Relaxed surfaces of Ga7Zn2Ni9 (P-31m)

Miller indices refer to the conventional cell with roughly a = 7.0 Å, c = 5.0 Å. A slab's termination, or an adsorbate's site, needn't be the most stable one. Unless it was free, the lattice is the bulk crystal's, which may come from another functional.

A (10-10) slab (14 Ga, 18 Ni and 4 Zn atoms), relaxed in r2SCAN:
36
Lattice="4.9749 0 0 0 7.0355 0 0 0 24.1921" pbc="T T F"
Ga 1.649 1.209 6.855
Zn 0 3.518 6.91
Ga 3.326 5.826 6.855
Ni 4.138 1.113 7.133
Ni 0.837 5.923 7.133
Ni 2.487 3.518 7.157
Ga 3.352 2.354 9.037
Ga 1.623 4.681 9.037
Ga 0 0 9.057
Ni 2.487 0 9.102
Ni 0.857 2.319 9.066
Ni 4.118 4.716 9.066
Ni 4.099 1.164 11.033
Ni 2.487 3.518 11.043
Ni 0.876 5.872 11.033
Ga 1.615 1.186 11.119
Zn 0 3.518 11.097
Ga 3.36 5.85 11.119
Zn 0 0 13.095
Ni 2.487 0 13.149
Ga 3.36 2.332 13.073
Ga 1.615 4.703 13.073
Ni 0.876 2.354 13.16
Ni 4.099 4.681 13.16
Ni 4.118 1.199 15.126
Ga 0 3.518 15.135
Ni 2.487 3.518 15.09
Ni 0.857 5.837 15.126
Ga 1.623 1.164 15.155
Ga 3.352 5.872 15.155
Ni 2.487 0 17.036
Ni 0.837 2.405 17.059
Ni 4.138 4.63 17.059
Zn 0 0 17.282
Ga 3.326 2.309 17.337
Ga 1.649 4.727 17.337

A (10-10) slab with H added as an adsorbate (28 Ga, 1 H, 36 Ni and 8 Zn atoms), relaxed in r2SCAN with the first 36 atoms held:
73
Lattice="4.9749 7.0355 0 -4.9749 7.0355 0 0 0 24.1921" pbc="T T F"
Ga -1.649 5.826 5.605
Ga 3.326 5.826 5.605
Ga -3.326 8.245 5.605
Ga 1.649 8.245 5.605
Zn 0 3.518 5.66
Zn 0 10.553 5.66
Ni -2.487 3.518 5.907
Ni 2.487 3.518 5.907
Ni -4.138 5.923 5.883
Ni 0.837 5.923 5.883
Ni -0.837 8.148 5.883
Ni 4.138 8.148 5.883
Ga 0 0 7.807
Ni 0.857 2.319 7.816
Ga -1.623 2.354 7.787
Ni -0.857 4.716 7.816
Ga 1.623 4.681 7.787
Ga 0 7.036 7.807
Ga -1.623 9.39 7.787
Ni 0.857 9.355 7.816
Ga 1.623 11.717 7.787
Ni -0.857 11.752 7.816
Ni -2.487 7.036 7.852
Ni 2.487 7.036 7.852
Ni -2.487 3.518 9.793
Zn 0 3.518 9.847
Ni 2.487 3.518 9.793
Ni -4.099 5.872 9.783
Ni 0.876 5.872 9.783
Ni -0.876 8.199 9.783
Ni 4.099 8.199 9.783
Zn 0 10.553 9.847
Ga -1.615 5.85 9.869
Ga 3.36 5.85 9.869
Ga -3.36 8.221 9.869
Ga 1.615 8.221 9.869
Ga -1.606 2.338 11.836
Ga 1.625 4.705 11.829
Zn 0.003 7.043 11.842
Ga -1.605 9.374 11.836
Ga 1.629 11.749 11.826
Ni 0.886 2.352 11.945
Ni -0.856 4.669 11.896
Zn -4.967 7.04 11.859
Ni 2.491 7.041 11.89
Ni -2.49 7.067 11.892
Ni 0.889 9.401 11.914
Ni -0.86 11.723 11.902
Ni -0.838 1.217 13.893
Ni -2.483 3.546 13.874
Ga -0.001 3.549 13.929
Ni 2.487 3.529 13.851
Ni -4.075 5.844 13.898
Ga -1.596 5.883 13.856
Ni 0.87 5.858 13.877
Ga 3.375 5.884 13.896
Ni -0.833 8.227 13.898
Ga 1.649 8.211 13.904
Ga -0.007 10.559 13.887
Ga -3.326 8.198 13.972
Ni 0.825 2.439 15.841
Ni -2.421 6.917 15.84
Ni 2.52 7.038 15.785
Ni 0.829 9.422 15.811
Ni -0.876 11.673 15.814
Ni -0.915 4.703 15.872
Zn -4.952 7.039 16.027
Ga 1.636 4.744 16.084
Zn 0.074 7.069 16.052
Ga -1.661 9.336 16.071
Ga 3.326 9.352 16.098
Ga 1.56 11.71 16.067
H -1.369 6.038 16.804

A (10-10) slab with H added as an adsorbate (28 Ga, 1 H, 36 Ni and 8 Zn atoms), relaxed in r2SCAN with the first 36 atoms held:
73
Lattice="4.9749 7.0355 0 -4.9749 7.0355 0 0 0 24.1921" pbc="T T F"
Ga -1.649 5.826 5.605
Ga 3.326 5.826 5.605
Ga -3.326 8.245 5.605
Ga 1.649 8.245 5.605
Zn 0 3.518 5.66
Zn 0 10.553 5.66
Ni -2.487 3.518 5.907
Ni 2.487 3.518 5.907
Ni -4.138 5.923 5.883
Ni 0.837 5.923 5.883
Ni -0.837 8.148 5.883
Ni 4.138 8.148 5.883
Ga 0 0 7.807
Ni 0.857 2.319 7.816
Ga -1.623 2.354 7.787
Ni -0.857 4.716 7.816
Ga 1.623 4.681 7.787
Ga 0 7.036 7.807
Ga -1.623 9.39 7.787
Ni 0.857 9.355 7.816
Ga 1.623 11.717 7.787
Ni -0.857 11.752 7.816
Ni -2.487 7.036 7.852
Ni 2.487 7.036 7.852
Ni -2.487 3.518 9.793
Zn 0 3.518 9.847
Ni 2.487 3.518 9.793
Ni -4.099 5.872 9.783
Ni 0.876 5.872 9.783
Ni -0.876 8.199 9.783
Ni 4.099 8.199 9.783
Zn 0 10.553 9.847
Ga -1.615 5.85 9.869
Ga 3.36 5.85 9.869
Ga -3.36 8.221 9.869
Ga 1.615 8.221 9.869
Ga -1.611 2.331 11.826
Ga 1.606 4.701 11.825
Ga -1.615 9.363 11.831
Ga 1.61 11.74 11.831
Ni 0.885 2.337 11.909
Ni -0.89 4.694 11.908
Ni -2.49 7.033 11.92
Zn -0.002 7.033 11.858
Ni 2.484 7.034 11.901
Zn 4.973 7.034 11.858
Ni 0.883 9.39 11.903
Ni -0.887 11.712 11.902
Ni -2.477 3.515 13.857
Ga -0.003 3.516 13.86
Ni 2.472 3.519 13.857
Ni -4.103 5.826 13.895
Ni 0.87 5.814 13.904
Ga -1.611 5.866 13.942
Ga 3.377 5.878 13.898
Ga -3.368 8.201 13.943
Ni -0.88 8.239 13.892
Ga 1.594 8.19 13.901
Ni 4.102 8.251 13.908
Ga -0.003 10.55 13.882
Ni -2.492 7.032 15.811
Ni 2.482 7.03 15.782
Ni 0.798 9.441 15.816
Ni -0.811 11.657 15.815
Ni 0.78 2.459 15.861
Ni -0.81 4.557 15.86
Zn -0.007 7.026 16.03
Zn 4.972 7.036 16.036
Ga -3.318 4.721 16.105
Ga 1.732 4.757 16.054
Ga -1.67 9.343 16.1
Ga 3.235 9.307 16.058
H 0.135 3.622 16.853

A (10-10) slab with H added as an adsorbate (28 Ga, 1 H, 36 Ni and 8 Zn atoms), relaxed in r2SCAN with the first 36 atoms held:
73
Lattice="4.9749 7.0355 0 -4.9749 7.0355 0 0 0 24.1921" pbc="T T F"
Ga -1.649 5.826 5.605
Ga 3.326 5.826 5.605
Ga -3.326 8.245 5.605
Ga 1.649 8.245 5.605
Zn 0 3.518 5.66
Zn 0 10.553 5.66
Ni -2.487 3.518 5.907
Ni 2.487 3.518 5.907
Ni -4.138 5.923 5.883
Ni 0.837 5.923 5.883
Ni -0.837 8.148 5.883
Ni 4.138 8.148 5.883
Ga 0 0 7.807
Ni 0.857 2.319 7.816
Ga -1.623 2.354 7.787
Ni -0.857 4.716 7.816
Ga 1.623 4.681 7.787
Ga 0 7.036 7.807
Ga -1.623 9.39 7.787
Ni 0.857 9.355 7.816
Ga 1.623 11.717 7.787
Ni -0.857 11.752 7.816
Ni -2.487 7.036 7.852
Ni 2.487 7.036 7.852
Ni -2.487 3.518 9.793
Zn 0 3.518 9.847
Ni 2.487 3.518 9.793
Ni -4.099 5.872 9.783
Ni 0.876 5.872 9.783
Ni -0.876 8.199 9.783
Ni 4.099 8.199 9.783
Zn 0 10.553 9.847
Ga -1.615 5.85 9.869
Ga 3.36 5.85 9.869
Ga -3.36 8.221 9.869
Ga 1.615 8.221 9.869
Ga -1.612 2.332 11.827
Ga 1.612 4.704 11.827
Ga -1.61 9.368 11.833
Ga 1.61 11.739 11.833
Zn 0.001 0 11.857
Ni 0.891 2.343 11.909
Ni -0.891 4.692 11.909
Ni -2.487 7.036 11.885
Zn -0.001 7.035 11.857
Ni 2.487 7.036 11.904
Ni 0.875 9.381 11.914
Ni -0.875 11.725 11.914
Ni -2.487 3.516 13.855
Ga 0 3.518 13.871
Ni 2.487 3.52 13.855
Ni -4.102 5.845 13.912
Ni 0.86 5.831 13.899
Ga -1.621 5.877 13.917
Ga 3.354 5.875 13.915
Ga -3.353 8.194 13.917
Ni -0.873 8.226 13.912
Ga 1.621 8.196 13.915
Ni 4.115 8.24 13.899
Ga 0 10.553 13.884
Ni 0.824 2.429 15.798
Ni -0.824 4.607 15.798
Ni 2.487 7.036 15.804
Ni 0.836 9.439 15.817
Ni -0.836 11.667 15.817
Ni -2.487 7.036 15.87
Zn 0.006 7.036 16.043
Zn 4.969 7.035 16.043
Ga -3.329 4.715 16.073
Ga 1.654 4.73 16.107
Ga 3.32 9.341 16.107
Ga -1.645 9.356 16.073
H -2.487 7.036 17.343

A (10-10) slab with CH3 added as an adsorbate (1 C, 28 Ga, 3 H, 36 Ni and 8 Zn atoms), relaxed in r2SCAN with the first 36 atoms held:
76
Lattice="4.9749 7.0355 0 -4.9749 7.0355 0 0 0 24.1921" pbc="T T F"
Ga -1.649 5.826 5.605
Ga 3.326 5.826 5.605
Ga -3.326 8.245 5.605
Ga 1.649 8.245 5.605
Zn 0 3.518 5.66
Zn 0 10.553 5.66
Ni -2.487 3.518 5.907
Ni 2.487 3.518 5.907
Ni -4.138 5.923 5.883
Ni 0.837 5.923 5.883
Ni -0.837 8.148 5.883
Ni 4.138 8.148 5.883
Ga 0 0 7.807
Ni 0.857 2.319 7.816
Ga -1.623 2.354 7.787
Ni -0.857 4.716 7.816
Ga 1.623 4.681 7.787
Ga 0 7.036 7.807
Ga -1.623 9.39 7.787
Ni 0.857 9.355 7.816
Ga 1.623 11.717 7.787
Ni -0.857 11.752 7.816
Ni -2.487 7.036 7.852
Ni 2.487 7.036 7.852
Ni -2.487 3.518 9.793
Zn 0 3.518 9.847
Ni 2.487 3.518 9.793
Ni -4.099 5.872 9.783
Ni 0.876 5.872 9.783
Ni -0.876 8.199 9.783
Ni 4.099 8.199 9.783
Zn 0 10.553 9.847
Ga -1.615 5.85 9.869
Ga 3.36 5.85 9.869
Ga -3.36 8.221 9.869
Ga 1.615 8.221 9.869
Ga -1.583 2.356 11.834
Ga -3.329 4.73 11.829
Ga 1.633 4.714 11.823
Zn 0.019 7.055 11.839
Ga -1.59 9.377 11.834
Ni -0.843 4.689 11.918
Zn -4.947 7.048 11.854
Ni -2.47 7.078 11.913
Ni 2.509 7.058 11.872
Ni 0.91 9.415 11.904
Ni -0.849 11.725 11.877
Ni 0.904 2.358 11.977
Ni 2.506 3.548 13.834
Ni -0.792 1.238 13.883
Ni -2.453 3.57 13.879
Ni -4.037 5.876 13.903
Ga -1.563 5.908 13.902
Ni 0.908 5.882 13.866
Ga 3.41 5.903 13.862
Ni -0.79 8.249 13.898
Ga 1.692 8.231 13.883
Ga 0.015 10.585 13.863
Ga 0.011 3.587 13.963
Ga -3.278 8.202 14.01
Ni 0.846 2.451 15.843
Ni 2.546 7.036 15.76
Ni 0.846 9.419 15.78
Ni -0.864 11.707 15.791
Ni -2.397 6.896 15.931
Ni -0.928 4.712 15.951
Ga 1.666 4.746 16.049
Zn -4.938 7.057 16.019
Zn 0.094 7.067 16.006
Ga -1.642 9.375 16.029
Ga 1.547 11.697 16.006
Ga -1.631 2.307 16.084
C -1.243 6.173 17.613
H -1.177 5.143 17.996
H -2.18 6.59 18.014
H -0.434 6.725 18.112

A (10-10) slab with CH3 added as an adsorbate (1 C, 28 Ga, 3 H, 36 Ni and 8 Zn atoms), relaxed in r2SCAN with the first 36 atoms held:
76
Lattice="4.9749 7.0355 0 -4.9749 7.0355 0 0 0 24.1921" pbc="T T F"
Ga -1.649 5.826 5.605
Ga 3.326 5.826 5.605
Ga -3.326 8.245 5.605
Ga 1.649 8.245 5.605
Zn 0 3.518 5.66
Zn 0 10.553 5.66
Ni -2.487 3.518 5.907
Ni 2.487 3.518 5.907
Ni -4.138 5.923 5.883
Ni 0.837 5.923 5.883
Ni -0.837 8.148 5.883
Ni 4.138 8.148 5.883
Ga 0 0 7.807
Ni 0.857 2.319 7.816
Ga -1.623 2.354 7.787
Ni -0.857 4.716 7.816
Ga 1.623 4.681 7.787
Ga 0 7.036 7.807
Ga -1.623 9.39 7.787
Ni 0.857 9.355 7.816
Ga 1.623 11.717 7.787
Ni -0.857 11.752 7.816
Ni -2.487 7.036 7.852
Ni 2.487 7.036 7.852
Ni -2.487 3.518 9.793
Zn 0 3.518 9.847
Ni 2.487 3.518 9.793
Ni -4.099 5.872 9.783
Ni 0.876 5.872 9.783
Ni -0.876 8.199 9.783
Ni 4.099 8.199 9.783
Zn 0 10.553 9.847
Ga -1.615 5.85 9.869
Ga 3.36 5.85 9.869
Ga -3.36 8.221 9.869
Ga 1.615 8.221 9.869
Ga -1.603 2.336 11.82
Ga 1.604 4.7 11.822
Ga -1.608 9.362 11.832
Ga 1.609 11.746 11.833
Ni 0.897 2.329 11.926
Ni -0.895 4.707 11.926
Ni -2.487 7.036 11.908
Zn -0.001 7.04 11.853
Ni 2.487 7.036 11.896
Ni 0.884 9.392 11.904
Ni -0.882 11.717 11.905
Zn 0.002 14.067 11.853
Ni -2.48 3.517 13.84
Ni 2.481 3.517 13.844
Ni -0.848 1.203 13.886
Ga 0.001 3.517 13.868
Ni -4.116 5.848 13.909
Ni 0.846 5.833 13.888
Ga 3.342 5.874 13.901
Ni -0.862 8.223 13.907
Ga 1.631 8.198 13.899
Ga 0 10.552 13.873
Ga -1.643 5.896 13.965
Ga -3.334 8.175 13.964
Ni 0.82 2.436 15.799
Ni -0.819 4.596 15.799
Ni 2.483 7.036 15.796
Ni 0.837 9.419 15.803
Ni -0.834 11.687 15.801
Ni -2.493 7.034 16.035
Zn 0.017 7.032 16.016
Zn 4.95 7.04 16.02
Ga -1.639 9.386 16.031
Ga 1.643 11.72 16.027
Ga 1.655 4.734 16.104
Ga 3.321 9.336 16.106
C -2.486 7.028 18.026
H -2.983 6.148 18.433
H -1.461 7.03 18.403
H -2.993 7.916 18.401

A (11-22) slab (35 Ga, 45 Ni and 10 Zn atoms), relaxed in r2SCAN:
90
Lattice="8.6167 0 0 0 12.1859 0 0 0 22.2128" pbc="T T F"
Ga 0.006 0 6.872
Ga 5.758 0 6.885
Ga 2.891 4.026 6.916
Ga 8.608 4.052 6.875
Ga 8.608 8.133 6.875
Ga 2.891 8.16 6.916
Ga 2.854 0 6.975
Zn 5.735 4.069 6.953
Zn 5.735 8.117 6.953
Ni 1.409 2.029 7.134
Ni 4.282 1.987 7.138
Ni 1.409 10.157 7.134
Ni 4.282 10.199 7.138
Ni 7.234 2.004 7.169
Ni 1.428 6.093 7.166
Ni 4.183 6.093 7.164
Ni 7.317 6.093 7.188
Ni 7.234 10.182 7.169
Ga 5.722 2.032 9.034
Ga 5.732 6.093 8.984
Ga 5.722 10.153 9.034
Ni 1.384 0 9.098
Ni 4.348 0 9.126
Ni 7.191 0 9.128
Zn 2.861 2.024 9.088
Ga 0.035 2.061 9.099
Ni 1.447 4.079 9.071
Ni 4.311 4.073 9.138
Ni 7.171 4.061 9.082
Ga 2.86 6.093 9.102
Ni 1.447 8.107 9.071
Ni 4.311 8.113 9.138
Ni 7.171 8.125 9.082
Ga 0.035 10.124 9.099
Zn 2.861 10.162 9.088
Ga 0.031 6.093 9.153
Ni 7.105 6.093 11.047
Ga 0 0 11.106
Ga 2.869 0 11.065
Ga 5.748 0 11.148
Ni 4.308 2.035 11.106
Ni 7.175 2.013 11.06
Ga 2.842 4.037 11.097
Ga 5.775 4.037 11.116
Zn 0 4.074 11.106
Ni 4.308 6.093 11.106
Zn 0 8.112 11.106
Ga 2.842 8.149 11.097
Ga 5.775 8.149 11.116
Ni 4.308 10.151 11.106
Ni 7.175 10.173 11.06
Ni 1.441 2.013 11.153
Ni 1.512 6.093 11.166
Ni 1.441 10.173 11.153
Ni 1.426 0 13.085
Ni 4.269 0 13.086
Ni 7.233 0 13.115
Zn 5.755 2.024 13.124
Ga 8.582 2.061 13.114
Ni 1.446 4.061 13.13
Ni 4.305 4.073 13.075
Ni 7.17 4.079 13.142
Ga 5.757 6.093 13.111
Ga 8.586 6.093 13.059
Ni 1.446 8.125 13.13
Ni 4.305 8.113 13.075
Ni 7.17 8.107 13.142
Ga 8.582 10.124 13.114
Zn 5.755 10.162 13.124
Ga 2.895 2.032 13.179
Ga 2.885 6.093 13.228
Ga 2.895 10.153 13.179
Ni 1.383 2.004 15.044
Ni 1.3 6.093 15.025
Ni 4.433 6.093 15.049
Ni 7.188 6.093 15.046
Ni 1.383 10.182 15.044
Ni 4.335 1.987 15.075
Ni 7.207 2.029 15.079
Ni 4.335 10.199 15.075
Ni 7.207 10.157 15.079
Ga 5.763 0 15.237
Ga 2.859 0 15.328
Ga 8.61 0 15.34
Ga 5.725 4.026 15.297
Ga 0.008 4.052 15.338
Zn 2.881 4.069 15.26
Ga 0.008 8.133 15.338
Zn 2.881 8.117 15.26
Ga 5.725 8.16 15.297

A (11-22) slab with H added as an adsorbate (35 Ga, 1 H, 45 Ni and 10 Zn atoms), relaxed in r2SCAN with the first 54 atoms held:
91
Lattice="8.6167 0 0 0 12.1859 0 0 0 22.2128" pbc="T T F"
Ga 0.006 0 5.622
Ga 5.758 0 5.635
Ga 8.608 4.052 5.625
Ga 8.608 8.133 5.625
Ga 2.854 0 5.725
Ga 2.891 4.026 5.666
Zn 5.735 4.069 5.703
Zn 5.735 8.117 5.703
Ga 2.891 8.16 5.666
Ni 1.409 2.029 5.884
Ni 4.282 1.987 5.888
Ni 7.234 2.004 5.919
Ni 1.428 6.093 5.916
Ni 4.183 6.093 5.914
Ni 7.317 6.093 5.938
Ni 1.409 10.157 5.884
Ni 4.282 10.199 5.888
Ni 7.234 10.182 5.919
Ga 5.732 6.093 7.734
Ni 1.384 0 7.848
Zn 2.861 2.024 7.838
Ga 5.722 2.032 7.784
Ga 0.035 2.061 7.849
Ni 1.447 4.079 7.821
Ni 7.171 4.061 7.832
Ni 1.447 8.107 7.821
Ni 7.171 8.125 7.832
Ga 0.035 10.124 7.849
Zn 2.861 10.162 7.838
Ga 5.722 10.153 7.784
Ni 4.348 0 7.876
Ni 7.191 0 7.878
Ni 4.311 4.073 7.888
Ga 0.031 6.093 7.903
Ga 2.86 6.093 7.852
Ni 4.311 8.113 7.888
Ga 2.869 0 9.815
Ni 7.175 2.013 9.81
Ga 2.842 4.037 9.847
Ni 7.105 6.093 9.797
Ga 2.842 8.149 9.847
Ni 7.175 10.173 9.81
Ga 0 0 9.856
Ga 5.748 0 9.898
Ni 1.441 2.013 9.903
Ni 4.308 2.035 9.856
Ga 5.775 4.037 9.866
Zn 0 4.074 9.856
Ni 1.512 6.093 9.916
Ni 4.308 6.093 9.856
Zn 0 8.112 9.856
Ga 5.775 8.149 9.866
Ni 1.441 10.173 9.903
Ni 4.308 10.151 9.856
Ni 1.422 0 11.836
Ni 4.279 0 11.843
Ni 4.292 4.078 11.833
Ni 4.292 8.108 11.833
Ni 7.231 0 11.853
Ga 2.898 2.026 11.925
Zn 5.761 2.034 11.871
Ga 8.577 2.071 11.859
Ni 1.463 4.063 11.887
Ni 7.172 4.098 11.885
Ga 2.887 6.093 11.909
Ga 5.737 6.093 11.909
Ga 8.615 6.093 11.85
Ni 1.463 8.122 11.887
Ni 7.172 8.088 11.885
Ga 8.577 10.115 11.859
Ga 2.898 10.16 11.925
Zn 5.761 10.152 11.871
Ni 1.377 1.994 13.784
Ni 4.345 1.974 13.82
Ni 7.21 2.038 13.824
Ni 1.443 6.093 13.837
Ni 4.287 6.093 13.846
Ni 7.208 6.093 13.807
Ni 7.21 10.148 13.824
Ni 1.377 10.192 13.784
Ni 4.345 10.212 13.82
Ga 5.778 0 13.98
Zn 2.883 3.993 14.033
Ga 5.718 4.037 14.017
Ga 5.718 8.149 14.017
Zn 2.883 8.193 14.033
Ga 2.858 0 14.074
Ga 8.604 0 14.083
Ga 0.024 4.062 14.065
Ga 0.024 8.124 14.065
H 2.867 6.093 14.74

A (11-22) slab with H added as an adsorbate (35 Ga, 1 H, 45 Ni and 10 Zn atoms), relaxed in r2SCAN with the first 54 atoms held:
91
Lattice="8.6167 0 0 0 12.1859 0 0 0 22.2128" pbc="T T F"
Ga 0.006 0 5.622
Ga 5.758 0 5.635
Ga 8.608 4.052 5.625
Ga 8.608 8.133 5.625
Ga 2.854 0 5.725
Ga 2.891 4.026 5.666
Zn 5.735 4.069 5.703
Zn 5.735 8.117 5.703
Ga 2.891 8.16 5.666
Ni 1.409 2.029 5.884
Ni 4.282 1.987 5.888
Ni 7.234 2.004 5.919
Ni 1.428 6.093 5.916
Ni 4.183 6.093 5.914
Ni 7.317 6.093 5.938
Ni 1.409 10.157 5.884
Ni 4.282 10.199 5.888
Ni 7.234 10.182 5.919
Ga 5.732 6.093 7.734
Ni 1.384 0 7.848
Zn 2.861 2.024 7.838
Ga 5.722 2.032 7.784
Ga 0.035 2.061 7.849
Ni 1.447 4.079 7.821
Ni 7.171 4.061 7.832
Ni 1.447 8.107 7.821
Ni 7.171 8.125 7.832
Ga 0.035 10.124 7.849
Zn 2.861 10.162 7.838
Ga 5.722 10.153 7.784
Ni 4.348 0 7.876
Ni 7.191 0 7.878
Ni 4.311 4.073 7.888
Ga 0.031 6.093 7.903
Ga 2.86 6.093 7.852
Ni 4.311 8.113 7.888
Ga 2.869 0 9.815
Ni 7.175 2.013 9.81
Ga 2.842 4.037 9.847
Ni 7.105 6.093 9.797
Ga 2.842 8.149 9.847
Ni 7.175 10.173 9.81
Ga 0 0 9.856
Ga 5.748 0 9.898
Ni 1.441 2.013 9.903
Ni 4.308 2.035 9.856
Ga 5.775 4.037 9.866
Zn 0 4.074 9.856
Ni 1.512 6.093 9.916
Ni 4.308 6.093 9.856
Zn 0 8.112 9.856
Ga 5.775 8.149 9.866
Ni 1.441 10.173 9.903
Ni 4.308 10.151 9.856
Ni 1.44 0.007 11.848
Ni 4.293 4.074 11.824
Ga 8.581 6.08 11.806
Ni 4.315 8.103 11.831
Ni 4.253 0.001 11.852
Ni 7.235 0.009 11.861
Ga 2.898 2.038 11.883
Zn 5.731 2.02 11.918
Ga 8.605 2.056 11.897
Ni 1.457 4.056 11.881
Ni 7.174 4.054 11.884
Ga 5.765 6.079 11.857
Ni 1.436 8.116 11.884
Ni 7.17 8.097 11.876
Ga 2.896 10.127 11.925
Ga 8.573 10.124 11.856
Zn 5.761 10.163 11.866
Ga 2.884 6.097 11.972
Ni 1.501 1.962 13.846
Ni 7.219 2.018 13.839
Ni 1.295 6.085 13.771
Ni 4.439 6.084 13.79
Ni 7.191 6.071 13.793
Ni 1.356 10.14 13.786
Ni 7.203 10.148 13.824
Ni 4.364 10.155 13.818
Ni 4.207 1.942 13.88
Ga 5.717 3.999 14.013
Zn 2.881 4.141 14.022
Zn 2.881 8.096 14.009
Ga 5.744 8.135 14.041
Ga 2.855 12.057 14.045
Ga 5.759 12.179 13.971
Ga 0.018 4.03 14.066
Ga 8.608 8.112 14.085
Ga 8.615 12.175 14.081
H 2.861 2.365 14.765

A (11-22) slab with H added as an adsorbate (35 Ga, 1 H, 45 Ni and 10 Zn atoms), relaxed in r2SCAN with the first 54 atoms held:
91
Lattice="8.6167 0 0 0 12.1859 0 0 0 22.2128" pbc="T T F"
Ga 0.006 0 5.622
Ga 5.758 0 5.635
Ga 8.608 4.052 5.625
Ga 8.608 8.133 5.625
Ga 2.854 0 5.725
Ga 2.891 4.026 5.666
Zn 5.735 4.069 5.703
Zn 5.735 8.117 5.703
Ga 2.891 8.16 5.666
Ni 1.409 2.029 5.884
Ni 4.282 1.987 5.888
Ni 7.234 2.004 5.919
Ni 1.428 6.093 5.916
Ni 4.183 6.093 5.914
Ni 7.317 6.093 5.938
Ni 1.409 10.157 5.884
Ni 4.282 10.199 5.888
Ni 7.234 10.182 5.919
Ga 5.732 6.093 7.734
Ni 1.384 0 7.848
Zn 2.861 2.024 7.838
Ga 5.722 2.032 7.784
Ga 0.035 2.061 7.849
Ni 1.447 4.079 7.821
Ni 7.171 4.061 7.832
Ni 1.447 8.107 7.821
Ni 7.171 8.125 7.832
Ga 0.035 10.124 7.849
Zn 2.861 10.162 7.838
Ga 5.722 10.153 7.784
Ni 4.348 0 7.876
Ni 7.191 0 7.878
Ni 4.311 4.073 7.888
Ga 0.031 6.093 7.903
Ga 2.86 6.093 7.852
Ni 4.311 8.113 7.888
Ga 2.869 0 9.815
Ni 7.175 2.013 9.81
Ga 2.842 4.037 9.847
Ni 7.105 6.093 9.797
Ga 2.842 8.149 9.847
Ni 7.175 10.173 9.81
Ga 0 0 9.856
Ga 5.748 0 9.898
Ni 1.441 2.013 9.903
Ni 4.308 2.035 9.856
Ga 5.775 4.037 9.866
Zn 0 4.074 9.856
Ni 1.512 6.093 9.916
Ni 4.308 6.093 9.856
Zn 0 8.112 9.856
Ga 5.775 8.149 9.866
Ni 1.441 10.173 9.903
Ni 4.308 10.151 9.856
Ni 4.306 4.08 11.82
Ga 8.577 6.085 11.786
Ni 4.305 8.091 11.82
Ni 1.434 12.179 11.836
Ni 4.268 12.177 11.827
Ga 2.903 2.037 11.917
Zn 5.748 2.025 11.872
Ga 8.583 2.039 11.856
Ni 1.43 4.066 11.89
Ni 7.182 4.074 11.903
Ga 5.766 6.084 11.872
Ni 1.433 8.1 11.893
Ni 7.178 8.091 11.903
Ga 2.901 10.134 11.918
Zn 5.75 10.146 11.872
Ga 8.583 10.127 11.859
Ni 7.223 12.179 11.872
Ga 2.874 6.085 12.02
Ni 1.414 1.971 13.785
Ni 4.323 1.981 13.823
Ni 7.19 2 13.821
Ni 1.214 6.094 13.814
Ni 4.462 6.082 13.809
Ni 7.226 6.098 13.841
Ni 1.413 10.196 13.787
Ni 4.323 10.187 13.822
Ni 7.188 10.171 13.823
Ga 0.017 3.949 14.032
Ga 5.722 4.009 14.04
Zn 2.882 4.066 13.999
Zn 2.883 8.102 14.002
Ga 0.012 8.214 14.037
Ga 5.72 8.159 14.045
Ga 5.744 12.178 13.982
Ga 2.874 12.177 14.083
Ga 8.614 12.176 14.084
H 8.548 5.885 14.823

A (11-22) slab with CH3 added as an adsorbate (1 C, 35 Ga, 3 H, 45 Ni and 10 Zn atoms), relaxed in r2SCAN with the first 54 atoms held:
94
Lattice="8.6167 0 0 0 12.1859 0 0 0 22.2128" pbc="T T F"
Ga 0.006 0 5.622
Ga 5.758 0 5.635
Ga 8.608 4.052 5.625
Ga 8.608 8.133 5.625
Ga 2.854 0 5.725
Ga 2.891 4.026 5.666
Zn 5.735 4.069 5.703
Zn 5.735 8.117 5.703
Ga 2.891 8.16 5.666
Ni 1.409 2.029 5.884
Ni 4.282 1.987 5.888
Ni 7.234 2.004 5.919
Ni 1.428 6.093 5.916
Ni 4.183 6.093 5.914
Ni 7.317 6.093 5.938
Ni 1.409 10.157 5.884
Ni 4.282 10.199 5.888
Ni 7.234 10.182 5.919
Ga 5.732 6.093 7.734
Ni 1.384 0 7.848
Zn 2.861 2.024 7.838
Ga 5.722 2.032 7.784
Ga 0.035 2.061 7.849
Ni 1.447 4.079 7.821
Ni 7.171 4.061 7.832
Ni 1.447 8.107 7.821
Ni 7.171 8.125 7.832
Ga 0.035 10.124 7.849
Zn 2.861 10.162 7.838
Ga 5.722 10.153 7.784
Ni 4.348 0 7.876
Ni 7.191 0 7.878
Ni 4.311 4.073 7.888
Ga 0.031 6.093 7.903
Ga 2.86 6.093 7.852
Ni 4.311 8.113 7.888
Ga 2.869 0 9.815
Ni 7.175 2.013 9.81
Ga 2.842 4.037 9.847
Ni 7.105 6.093 9.797
Ga 2.842 8.149 9.847
Ni 7.175 10.173 9.81
Ga 0 0 9.856
Ga 5.748 0 9.898
Ni 1.441 2.013 9.903
Ni 4.308 2.035 9.856
Ga 5.775 4.037 9.866
Zn 0 4.074 9.856
Ni 1.512 6.093 9.916
Ni 4.308 6.093 9.856
Zn 0 8.112 9.856
Ga 5.775 8.149 9.866
Ni 1.441 10.173 9.903
Ni 4.308 10.151 9.856
Ni 1.414 0 11.835
Ni 4.289 4.061 11.826
Ni 4.294 8.095 11.835
Ni 4.291 12.184 11.844
Ga 2.898 2.014 11.921
Zn 5.772 2.033 11.86
Ga 8.567 2.07 11.85
Ni 1.467 4.048 11.883
Ni 7.173 4.114 11.867
Ga 0.027 6.09 11.884
Ga 2.883 6.082 11.943
Ga 5.708 6.087 11.946
Ni 1.459 8.114 11.889
Ni 7.171 8.069 11.876
Zn 5.765 10.142 11.864
Ga 8.571 10.107 11.852
Ga 2.898 10.168 11.922
Ni 7.23 12.18 11.851
Ni 1.369 2.002 13.77
Ni 4.359 1.98 13.801
Ni 7.21 2.034 13.821
Ni 7.211 6.09 13.808
Ni 1.357 10.218 13.779
Ni 4.366 10.242 13.816
Ni 7.209 10.161 13.822
Ni 1.474 6.134 13.918
Ni 4.244 6.133 13.928
Ga 5.787 0.014 13.986
Zn 2.89 3.99 14.01
Ga 5.732 4.038 13.979
Ga 0.016 4.065 14.03
Ga 5.727 8.164 14.005
Zn 2.884 8.272 13.962
Ga 2.859 0.013 14.066
Ga 8.6 0.014 14.088
Ga 0.013 8.138 14.056
C 2.901 5.645 15.569
H 2.004 6.185 15.92
H 3.763 6.205 15.969
H 2.899 4.69 16.111
